Relaxed structures: P4/mmm TiAl(110) on I4mm Pb2ZrTiO6(110) [perovskite (100)]

2 cells of TiAl(110) on 1 of Pb2ZrTiO6(110), with [1-11] along [1-11]; the film is strained by +2.0% and +1.3% in the plane and −1.6% along its normal. The learned potential PET-MAD placed the film on the substrate, for up to three pairs of terminations. DFT then relaxed up to 6 Å on each side of the interface, with the rest of the substrate held and the rest of the film rigid, and the same atoms of each slab alone.

The strained slab of P4/mmm TiAl(110) alone (12 Al and 12 Ti atoms), relaxed in r2SCAN+rVV10:
24
Lattice="5.7721 0 0 -0.1768 5.7694 0 0 0 23.04" pbc="T T F"
Ti 0.151 2.632 6.692
Al 3.038 2.632 6.674
Al 0.063 5.517 6.675
Ti 2.948 5.516 6.692
Al 1.64 1.191 8.561
Ti 4.527 1.192 8.624
Ti 1.553 4.076 8.624
Al 4.438 4.076 8.561
Al 3.041 2.635 10.545
Al 0.067 5.52 10.544
Ti 0.155 2.635 10.56
Ti 2.953 5.519 10.56
Al 1.643 1.194 12.483
Ti 4.529 1.191 12.479
Ti 1.555 4.076 12.479
Al 4.441 4.079 12.483
Ti 0.155 2.636 14.407
Al 3.04 2.638 14.449
Al 0.066 5.522 14.449
Ti 2.953 5.521 14.407
Ti 4.521 1.192 16.339
Ti 1.547 4.077 16.339
Al 1.639 1.194 16.356
Al 4.437 4.078 16.356

The interface (12 Al, 30 O, 10 Pb, 17 Ti and 5 Zr atoms), relaxed in r2SCAN+rVV10:
74
Lattice="5.7721 0 0 -0.1768 5.7694 0 0 0 43.2" pbc="T T F"
O 0.216 2.483 6.537
O 3.113 5.479 6.545
O 3.178 2.519 6.623
Zr 1.514 4.131 6.62
O 0.097 5.491 6.601
Ti 4.5 1.241 6.72
Pb 1.519 1.359 8.413
Pb 4.305 4.229 8.388
O 4.66 1.079 8.515
O 1.671 3.965 8.568
O 3.076 2.591 10.548
Zr 4.483 1.246 10.597
O 0.354 2.541 10.586
Ti 1.515 4.126 10.588
O 3.079 5.32 10.582
O 0.221 5.396 10.571
O 1.716 3.934 12.513
O 4.691 1.049 12.631
Pb 1.448 1.395 12.572
Pb 4.246 4.279 12.572
Ti 4.495 1.239 14.581
O 0.276 2.449 14.581
O 3.178 2.515 14.581
Zr 1.508 4.136 14.581
O 3.156 5.418 14.581
O 0.105 5.496 14.581
O 4.691 1.049 16.531
Pb 1.448 1.395 16.59
O 1.716 3.934 16.649
Pb 4.246 4.279 16.59
Zr 4.482 1.251 18.599
O 0.358 2.534 18.599
O 3.08 2.611 18.599
Ti 1.52 4.124 18.599
O 3.074 5.334 18.599
O 0.204 5.4 18.599
Pb 1.479 1.389 20.598
O 1.712 3.934 20.551
Pb 4.254 4.25 20.6
O 4.693 1.049 20.658
O 0.232 2.484 22.549
O 3.186 2.511 22.547
O 3.119 5.463 22.542
Ti 4.518 1.219 22.563
Zr 1.534 4.113 22.62
O 0.105 5.496 22.599
Pb 1.649 1.21 24.463
Pb 4.441 4.097 24.461
O 4.617 1.107 24.696
O 1.685 3.964 24.763
Ti 4.627 1.11 26.577
Ti 1.667 3.973 26.677
Al 1.745 1.093 27.213
Al 4.553 3.986 27.213
Al 3.145 2.544 28.947
Ti 0.259 2.542 28.984
Al 0.171 5.428 28.952
Ti 3.059 5.429 28.983
Al 1.747 1.1 30.912
Al 4.546 3.986 30.913
Ti 4.632 1.102 30.959
Ti 1.661 3.983 30.959
Ti 0.261 2.542 32.878
Al 3.147 2.544 32.882
Al 0.172 5.429 32.882
Ti 3.058 5.426 32.878
Al 1.746 1.103 34.849
Ti 4.633 1.102 34.807
Ti 1.659 3.986 34.807
Al 4.544 3.988 34.849
Ti 0.253 2.542 36.738
Ti 3.051 5.427 36.738
Al 3.143 2.544 36.755
Al 0.168 5.429 36.755
